Relaxed structures: amorphous Sb38Ge25Se37

A learned potential made each cell by melting and quenching, and DFT then relaxed it at 0 K.

A cell of the glass, with its volume free (25 Ge, 38 Sb and 37 Se atoms), relaxed in r2SCAN+rVV10:
100
Lattice="14.3146 0 0 0 14.3146 0 0 0 14.3146" pbc="T T T"
Se 6.793 10.517 0.084
Sb 6.323 14.212 0.132
Se 10.118 0.802 0.232
Sb 12.665 5.413 0.264
Sb 3.181 0.446 0.732
Sb 6.237 4.089 0.735
Sb 2.615 6.171 0.731
Sb 3.962 8.737 1.124
Se 13.664 14.137 1.072
Sb 13.016 2.366 1.372
Ge 7.871 8.837 1.38
Ge 2.177 2.742 1.594
Se 11.973 9.21 1.736
Se 9.691 12.193 1.832
Ge 7.246 12.259 1.765
Se 9.417 4.013 1.943
Sb 10.51 6.408 1.924
Se 0.965 11.232 1.88
Sb 6.998 1.729 2.255
Sb 0.217 6.197 2.268
Sb 3.996 4.479 2.532
Se 5.996 7.806 2.549
Ge 2.384 13.064 2.708
Sb 9.803 9.919 3.032
Ge 2.336 9.678 3.143
Se 4.735 0.937 3.281
Se 11.189 1.049 3.446
Sb 12.521 13.18 3.377
Sb 0.424 3.117 3.571
Ge 6.297 11.778 4.222
Sb 0.705 0.22 4.354
Se 0.686 8.498 4.517
Sb 9.543 3.891 4.58
Sb 8.42 6.645 4.641
Se 12.004 4.897 4.718
Sb 3.575 11.519 4.651
Se 6.431 3.702 4.988
Sb 4.299 7.056 5.218
Sb 6.07 14.134 5.727
Ge 10.312 0.864 5.816
Se 10.68 12.589 5.812
Se 3.031 2.764 6.084
Se 10.088 7.794 6.227
Sb 7.572 10.29 6.242
Ge 5.307 2.259 6.537
Sb 6.484 5.789 6.605
Ge 0.644 9.774 6.609
Sb 4.877 9.46 6.657
Ge 1.996 0.613 6.774
Ge 11.235 5.781 6.806
Sb 2.1 6.024 6.841
Se 12.298 1.619 7.051
Se 12.593 9.688 7.295
Ge 12.532 12.125 7.253
Ge 0.808 12.284 7.356
Sb 3.899 13.154 7.48
Se 9.52 4.382 7.743
Sb 8.119 0.199 7.876
Se 13.06 6.194 8.216
Se 1.538 8.165 8.237
Ge 7.535 11.953 8.422
Se 0.725 1.187 8.778
Sb 3.927 4.93 8.796
Sb 6.368 2.193 9.037
Sb 10.862 2.493 9.045
Se 7.19 7.321 9.39
Sb 3.847 9.668 9.389
Se 11.777 12.698 9.53
Ge 4.479 0.398 9.599
Se 0.942 11.697 9.713
Ge 9.598 11.691 9.816
Ge 4.855 7.182 9.972
Sb 12.677 4.521 10.198
Ge 6.112 10.909 10.167
Sb 13.191 10.224 10.26
Se 10.045 9.387 10.352
Ge 2.406 1.403 10.559
Sb 1.912 4.104 10.703
Se 10.753 5.921 11.311
Sb 7.642 8.989 11.367
Se 14.294 7.683 11.512
Sb 5.507 13.135 11.504
Se 8.479 2.452 11.701
Se 12.377 1.792 11.906
Se 9.304 12.557 12.07
Se 2.777 9.803 12.235
Se 5.125 6.714 12.334
Ge 3.489 4.994 12.681
Ge 12.236 7.246 12.714
Sb 1.392 14.267 12.657
Ge 8.429 0.406 12.855
Se 13.378 10.992 12.907
Sb 3.344 12.167 13.144
Ge 11.929 13.983 13.148
Ge 10.52 3.002 13.183
Se 4.653 2.987 13.274
Ge 0.711 9.112 13.523
Sb 11.109 9.603 13.582
Se 0.736 3.136 13.999
Se 8.986 7.277 14.222

A cell of the glass, with its volume free (25 Ge, 38 Sb and 37 Se atoms), relaxed in r2SCAN+rVV10:
100
Lattice="14.2343 0 0 0 14.2343 0 0 0 14.2343" pbc="T T T"
Se 6.858 1.458 0.165
Sb 3.597 3.271 0.235
Sb 0.551 10.869 0.166
Sb 13.457 1.947 0.298
Se 2.95 13.115 0.525
Ge 6.548 3.886 0.607
Se 7.186 7.501 0.571
Sb 9.37 4.054 0.656
Ge 1.641 7.024 0.809
Se 9.585 10.722 0.989
Sb 1.772 0.969 1.347
Ge 9.335 13.316 1.312
Sb 11.127 6.201 1.535
Ge 1.899 9.254 1.889
Sb 5.335 6.697 2.289
Sb 4.089 10.76 2.379
Se 10.185 2.426 2.504
Ge 1.27 5.245 2.523
Se 7.123 12.959 2.494
Ge 13.879 3.335 2.564
Ge 7.691 10.531 2.708
Se 3.414 4.216 2.914
Se 12.631 9.448 3.041
Sb 9.038 7.456 3.137
Se 0.5 13.768 3.232
Se 10.918 12.893 3.315
Se 4.128 0.591 3.716
Sb 11.655 4.342 3.665
Sb 7.275 5.265 3.899
Ge 5.135 8.813 3.973
Sb 0.658 8.846 4.265
Sb 7.365 0.982 4.358
Ge 0.326 1.684 4.398
Ge 9.489 11.183 4.399
Se 0.263 6.254 4.457
Sb 2.975 12.612 4.504
Ge 11.191 9.438 4.927
Sb 2.895 2.313 5.284
Sb 10.143 0.404 5.405
Se 10.46 7.211 5.37
Se 3.347 8.343 5.545
Se 5.467 11.861 5.574
Sb 7.147 8.953 5.783
Se 6.498 2.949 5.982
Ge 12.69 1.493 6.123
Sb 14.076 11.923 6.275
Ge 7.017 13.498 6.369
Sb 6.9 6.259 6.597
Sb 9.335 12.25 6.833
Sb 4 6.042 6.893
Se 12.347 9.99 7.074
Ge 11.172 3.359 7.232
Se 2.918 0.66 7.39
Se 0.986 3.858 7.413
Ge 14.23 8.222 7.608
Sb 5.251 10.064 7.614
Se 12.552 6.374 7.686
Se 13.234 13.94 7.683
Se 1.699 11.042 7.881
Se 9.604 1.579 7.97
Sb 6.87 2.756 8.544
Ge 6.4 0.128 8.593
Ge 2.458 2.55 8.755
Se 4.463 3.882 9.094
Sb 3.661 7.81 9.209
Ge 14.008 5.122 9.252
Se 12.493 3.08 9.423
Se 9.168 5.225 9.385
Se 4.59 13.04 9.448
Sb 7.465 9.997 9.544
Sb 10.527 7.439 9.92
Se 11.675 11.869 10.023
Se 13.663 8.749 10.119
Se 8.151 13.604 10.104
Sb 0.561 11.173 10.25
Sb 6.245 7.591 10.606
Ge 10.737 4.075 10.784
Ge 6.393 12.093 10.785
Sb 2.409 5.835 10.905
Ge 1.741 2.027 11.137
Sb 12.174 14.205 11.148
Se 0.607 14.142 11.447
Se 11.949 5.979 11.572
Sb 7.329 2.182 11.929
Ge 0.931 7.803 11.875
Se 3.948 1.599 12.079
Sb 2.413 10.007 12.264
Ge 11.504 10.945 12.284
Se 9.327 7.963 12.356
Ge 3.579 13.266 12.353
Se 6.864 4.673 12.521
Sb 8.885 10.494 12.642
Sb 10.166 2.32 12.668
Se 5.833 12.413 13.045
Sb 0.886 3.793 13.076
Sb 5.325 8.613 13.23
Sb 3.706 6.189 13.504
Se 11.976 13.011 13.455
Ge 13.777 6.766 13.674
Sb 12.54 9.144 14.057

A cell of the glass, with its volume free (25 Ge, 38 Sb and 37 Se atoms), relaxed in r2SCAN+rVV10:
100
Lattice="14.2848 0 0 0 14.2848 0 0 0 14.2848" pbc="T T T"
Sb 11.051 9.733 -0.001
Se 3.722 11.795 0.047
Sb 5.541 8.227 0.221
Sb 6.776 3.818 0.444
Ge 9.714 7.323 0.384
Sb 9.881 1.265 0.959
Sb 11.519 5.373 1.017
Sb 3.068 14.257 1.206
Sb 1.849 6.487 1.3
Sb 5.828 10.898 1.406
Se 13.58 13.159 1.617
Se 7.864 7.624 1.803
Se 2.745 2.796 1.936
Se 5.56 0.256 2.08
Se 0.005 8.178 2.108
Ge 4.813 4.25 2.21
Sb 9.4 3.823 2.282
Sb 1.337 10.876 2.449
Sb 4.353 7.041 2.703
Sb 11.273 14.11 3.111
Ge 12.866 2.032 3.279
Se 8.777 11.285 3.388
Se 2.584 13.088 3.448
Sb 11.349 10.356 3.488
Sb 12.545 5.952 3.621
Sb 6.488 2.757 3.721
Se 3.286 9.568 3.768
Sb 10.408 7.726 4.318
Sb 2.522 2.24 4.475
Se 9.094 0.924 4.665
Sb 11.124 3.616 4.665
Se 14.247 10.628 4.663
Sb 0.231 0.541 4.929
Se 7.146 5.139 5.038
Ge 1.381 8.516 5.133
Sb 1.387 4.742 5.208
Se 3.545 6.125 5.475
Sb 5.045 13.105 5.638
Ge 8.665 11.321 5.748
Sb 4.846 1.669 6.062
Ge 11.114 11.147 6.086
Ge 9.14 4.527 6.453
Se 8.042 9.104 6.458
Sb 5.415 9.048 6.557
Se 12.426 13.129 6.626
Ge 5.302 4.864 6.86
Ge 11.298 7.608 6.862
Ge 8.979 0.693 6.98
Se 13.275 6.186 7.022
Ge 7.417 13.064 6.968
Ge 0.107 1.844 7.26
Se 2.195 9.125 7.446
Sb 1.39 11.563 7.412
Se 1.543 3.753 7.613
Se 12.082 9.725 7.721
Se 12.147 2.468 7.892
Se 8.206 2.777 7.884
Se 3.886 12.573 8.024
Ge 11.157 0.255 8.13
Ge 9.316 6.616 8.061
Se 5.366 7.018 8.247
Ge 5.33 10.704 8.692
Se 1.39 0.504 8.822
Se 7.46 11.82 9.033
Ge 13.158 5.659 9.353
Se 5.699 0.402 9.651
Se 10.718 5.377 9.7
Se 0.738 11.294 9.911
Se 4.295 3.98 10.087
Se 9.436 9.287 10.263
Ge 14.283 13.543 10.327
Ge 11.916 0.042 10.495
Sb 14.254 3.405 10.505
Sb 7.045 6.607 10.531
Se 13.839 7.655 10.465
Sb 8.095 0.127 10.734
Ge 5.496 2.274 11.09
Sb 4.582 9.951 11.127
Sb 2.503 6.796 11.311
Ge 10.705 7.226 11.423
Sb 11.6 10.282 11.429
Sb 11.657 2.552 11.477
Se 7.81 2.642 11.622
Sb 4.335 12.772 11.898
Sb 7.204 9.07 12.004
Sb 4.955 5.513 12.171
Sb 10.796 12.867 12.398
Se 0.802 13.891 12.568
Se 8.958 6.023 12.733
Sb 13.141 6.288 12.734
Sb 1.219 4.646 12.782
Ge 6.759 13.491 12.888
Se 4.122 1.677 12.975
Se 0.914 9.923 13.239
Ge 2.723 8.247 13.591
Ge 12.987 13.903 13.752
Ge 13.472 8.585 14.129
Se 7.799 11.798 14.194
Ge 6.24 1.263 14.26
Sb 12.432 2.186 14.252

A cell of the glass, with its volume free (25 Ge, 38 Sb and 37 Se atoms), relaxed in r2SCAN+rVV10:
100
Lattice="14.298 0 0 0 14.298 0 0 0 14.298" pbc="T T T"
Sb 11.967 12.599 0.128
Se 8.786 4.727 0.618
Ge 6.084 4.788 0.554
Sb 8.738 0.674 1.027
Sb 3.13 3.411 1.085
Se 2.054 6.516 1.181
Ge 0.258 8.028 1.184
Se 5.74 7.167 1.257
Sb 8.192 10.978 1.382
Sb 0.489 2.07 1.641
Se 12.421 4.731 1.573
Sb 10.492 8.25 1.557
Sb 0.96 10.56 1.623
Sb 5.37 11.657 1.63
Ge 4.195 1.078 1.767
Sb 1.947 13.874 1.845
Sb 11.442 0.38 2.063
Sb 3.615 9.461 2.176
Sb 11.847 10.689 2.28
Ge 12.643 6.985 2.432
Ge 8.693 3.179 2.577
Se 6.301 3.681 2.829
Sb 3.978 5.026 4.004
Sb 7.9 7.108 3.96
Se 8.14 13.632 3.953
Se 4.838 0.872 4.161
Se 0.626 2.39 4.246
Sb 10.533 12.55 4.204
Se 9.587 4.822 4.288
Ge 0.815 10.666 4.271
Sb 12.378 3.045 4.395
Sb 6.015 12.146 4.406
Se 13.962 12.835 4.562
Sb 2.241 13.931 4.747
Se 7.012 9.737 4.775
Se 1.645 6.077 4.924
Ge 12.269 7.14 4.996
Se 3.013 11.377 5.033
Ge 5.719 6.453 5.517
Ge 9.888 7.896 5.701
Ge 13.72 9.111 5.769
Sb 4.124 2.784 5.866
Sb 9.294 10.492 5.953
Sb 10.963 1.244 6.173
Ge 9.256 3.397 6.254
Se 4.385 8.283 6.389
Sb 13.076 4.989 6.478
Ge 2.441 6.982 6.917
Se 12.252 10.568 7.034
Sb 13.409 12.899 7.137
Sb 6.724 3.034 7.234
Se 5.6 13.572 7.52
Se 6.459 5.573 7.624
Ge 10.672 4.804 7.708
Se 0.756 8.546 7.782
Se 1.549 12.161 7.859
Sb 8.141 13.838 7.965
Sb 9.486 7.102 8.295
Sb 6.941 9.694 8.366
Se 2.579 5.228 8.522
Ge 12.007 1.739 8.657
Se 0.118 1.813 8.893
Ge 13.325 6.791 8.898
Sb 4.893 11.664 9.126
Se 11.527 8.313 9.404
Sb 8.845 11.477 9.553
Se 11.043 3.616 9.749
Se 3.492 8.681 9.999
Ge 1.472 12.801 10.14
Se 11.687 14.096 10.099
Ge 6.011 2.457 10.177
Se 7.892 0.729 10.328
Se 7.605 4.401 10.53
Ge 2.553 6.569 10.534
Ge 5.887 8.402 10.542
Se 3.36 14.254 10.472
Ge 14.014 0.173 10.606
Ge 0.153 6.788 11.212
Sb 6.753 12.54 11.302
Sb 2.172 10.987 12.008
Se 3.861 5.354 12.117
Sb 6.38 6.045 12.063
Se 9.935 9.735 12.218
Se 13.948 10.568 12.171
Se 0.076 4.631 12.26
Se 10.742 6.056 12.304
Se 5.947 10 12.447
Sb 2.925 2.416 12.69
Se 0.15 0.603 12.846
Se 5.59 2.177 12.758
Ge 13.821 8.331 13.08
Sb 2.92 13.815 13.096
Se 11.66 2.426 13.223
Sb 9.076 2.705 13.194
Ge 11.362 8.159 13.295
Ge 12.308 4.678 13.425
Sb 9.176 12.705 13.585
Sb 7.915 8.798 13.769
Ge 3.721 7.975 14.201
Sb 5.744 14.086 14.239

A cell of the glass, with its volume free (25 Ge, 38 Sb and 37 Se atoms), relaxed in r2SCAN+rVV10:
100
Lattice="14.2904 0 0 0 14.2904 0 0 0 14.2904" pbc="T T T"
Sb 7.805 2.612 0.231
Se 2.014 13.264 0.335
Sb 8.414 5.382 0.709
Sb 10.04 0.876 0.824
Se 12.752 11.715 0.914
Ge 4.162 8.575 1.148
Se 8.129 8.602 1.115
Se 12.813 6.971 1.22
Sb 1.528 2.229 1.419
Se 5.276 10.879 1.445
Ge 8.19 13.295 1.363
Ge 12.588 4.602 1.701
Se 1.977 9.656 1.695
Ge 0.13 13.113 1.766
Sb 5.66 14.156 1.8
Se 13.521 1.043 2.068
Sb 6.949 2.217 2.924
Ge 0.368 4.118 2.942
Se 1.991 5.887 2.968
Sb 5.658 5.076 3.23
Ge 6.992 8.988 3.209
Se 9.201 12.03 3.151
Se 3.075 1.476 3.295
Sb 10.422 4.325 3.342
Ge 10.616 7.609 3.271
Sb 0.666 8.128 3.317
Se 4.92 7.825 3.587
Sb 9.685 1.508 3.651
Se 0.711 12.601 4.031
Sb 12.149 9.805 4.11
Ge 7.212 11.244 4.213
Sb 2.985 11.337 4.266
Sb 5.366 13.216 4.452
Se 8.464 7.768 4.822
Sb 3.484 3.823 4.915
Sb 13.92 2.676 5.144
Sb 7.822 5.201 5.134
Sb 12.505 7.124 5.32
Se 2.039 8.701 5.557
Sb 11.571 4.065 6.016
Se 5.036 2.095 6.125
Ge 10.967 10.954 6.176
Sb 11.955 13.46 6.226
Ge 8.511 11.055 6.3
Se 3.869 6.047 6.61
Se 2.978 12.176 6.88
Sb 1.626 0.114 6.982
Sb 0.17 9.799 6.956
Se 7.911 13.244 7.006
Se 1.217 3.502 7.107
Sb 9.194 2.519 7.173
Sb 10.737 7.379 7.564
Ge 9.943 0.042 7.746
Se 7.404 5.481 7.676
Ge 1.835 5.737 7.788
Se 7.687 9.505 8.002
Se 11.485 9.833 8.27
Ge 0.178 7.538 8.442
Ge 5.728 11.286 8.448
Ge 4.727 2.467 8.462
Sb 13.775 13.13 8.463
Se 4.171 9.244 8.749
Se 6.736 1.268 8.969
Sb 5.196 5.081 9.037
Ge 1.986 10.347 9.137
Ge 2.795 0.994 9.294
Se 12.469 6.506 9.329
Sb 12.843 3.33 9.352
Sb 10.004 3.733 9.693
Se 2.32 4.959 10.047
Sb 9.129 10.623 10.035
Se 10.097 13.735 10.062
Se 13.236 0.792 10.15
Se 4.08 13.492 10.271
Ge 5.262 7.735 10.576
Se 0.995 8.454 10.602
Se 6.617 11.602 10.794
Sb 7.108 4.363 11.142
Ge 2.349 12.017 11.063
Ge 2.903 7.006 11.287
Se 9.164 8.478 11.44
Sb 9.663 1.532 11.502
Sb 1.32 1.629 11.55
Sb 6.75 1.553 11.607
Se 12.011 10.982 11.672
Sb 14.022 4.326 11.927
Ge 5.547 9.789 12.023
Se 3.779 2.591 12.477
Ge 0.706 13.392 12.549
Se 3.434 10.673 12.741
Sb 10.285 5.187 12.769
Sb 12.423 7.082 12.9
Ge 12.36 13.008 13.091
Sb 6.152 6.03 13.196
Ge 10.801 9.445 13.156
Se 2.186 6.377 13.483
Se 8.409 12.026 13.625
Sb 12.074 3.175 13.769
Ge 6.887 10.245 14.112
Sb 3.882 4.48 14.207

A cell of the glass, with its volume free (25 Ge, 38 Sb and 37 Se atoms), relaxed in r2SCAN+rVV10:
100
Lattice="14.2921 0 0 0 14.2921 0 0 0 14.2921" pbc="T T T"
Se 10.532 8.592 0.052
Sb 13.458 2.579 0.603
Sb 1.884 11.933 0.79
Sb 5.872 2.663 1.136
Ge 3.583 1.365 1.27
Sb 8.383 11.672 1.412
Sb 11.499 4.431 1.541
Ge 1.66 8.241 1.546
Ge 13.528 8.805 1.482
Ge 4.157 13.265 1.493
Ge 12.751 11.176 1.553
Se 1.056 5.878 1.82
Sb 7.173 8.998 1.832
Se 10.922 0.719 2.138
Se 0.006 12.784 2.443
Ge 3.178 4.61 2.495
Se 5.003 10.062 2.849
Se 10.721 11.25 2.909
Sb 12.542 6.7 3.018
Ge 6.714 1.123 3.113
Se 1.895 1.424 3.163
Se 4.633 6.374 3.352
Ge 3.364 8.375 3.353
Se 5.586 13.324 3.459
Ge 9.15 1.283 3.6
Se 9.231 3.675 3.724
Se 10.124 7.464 3.666
Ge 11.705 13.479 3.942
Ge 1.815 3.817 4.48
Se 5.618 2.422 4.834
Se 2.973 12.029 4.753
Se 13.825 4.121 4.868
Se 8.044 10.516 4.892
Sb 7.219 4.429 5.186
Se 13.649 10.355 5.335
Se 9.81 14.194 5.413
Sb 2.647 0.189 5.537
Sb 14.004 0.451 5.733
Se 2.697 8.482 5.671
Sb 13.627 7.766 5.854
Ge 1.613 10.613 6.039
Ge 10.271 10.667 6.026
Ge 5.883 8.143 6.112
Sb 10.735 7.843 6.191
Se 2.873 3.292 6.631
Se 6.34 13.711 6.728
Ge 7.107 11.545 6.784
Sb 10.571 4.682 7.025
Se 8.222 3.655 7.444
Sb 0.101 2.688 7.528
Se 7.873 7.551 7.456
Se 5.196 10.204 7.492
Se 4.811 6.164 7.6
Ge 2.34 5.458 7.874
Sb 13.293 13.119 8.058
Se 9.009 11.222 8.284
Sb 10.682 0.119 8.398
Se 11.757 2.517 8.402
Se 1.755 11.005 8.403
Sb 14.177 8.204 8.695
Sb 2.859 13.46 8.801
Ge 7.347 0.109 9.004
Ge 8.175 9.07 9.227
Se 5.238 1.406 9.343
Sb 12.139 10.09 9.515
Sb 13.419 5.607 9.642
Sb 0.519 0.649 9.71
Sb 10.595 5.594 9.785
Ge 5.187 7.153 9.757
Se 2.699 4.216 10.044
Sb 5.723 9.796 10.131
Se 8.747 2.591 10.504
Se 7.234 6.148 10.571
Sb 10.235 8.299 10.698
Se 7.125 12.578 10.883
Se 10.9 13.643 10.933
Sb 6.242 2.994 11.129
Ge 3.399 6.188 11.138
Sb 3.133 12.28 11.445
Sb 1.604 8.154 11.599
Sb 13.548 10.775 12.025
Ge 9.973 1.236 12.077
Sb 12.114 2.821 12.315
Ge 5.396 13.44 12.265
Sb 13.724 6.388 12.396
Ge 6.873 6.466 12.915
Sb 1.162 13.78 12.853
Sb 2.831 1.827 13.088
Sb 9.325 10.563 13.098
Ge 6.366 1.264 13.166
Sb 10.763 5.261 13.186
Sb 6.788 9.103 13.24
Ge 12.767 8.646 13.44
Sb 4.292 5.781 13.608
Sb 1.185 4.29 13.736
Se 12.023 12.141 13.721
Se 8.579 0.615 13.888
Sb 3.404 8.564 13.853
Se 8.246 4.882 14.025
Se 5.569 12.021 14.228
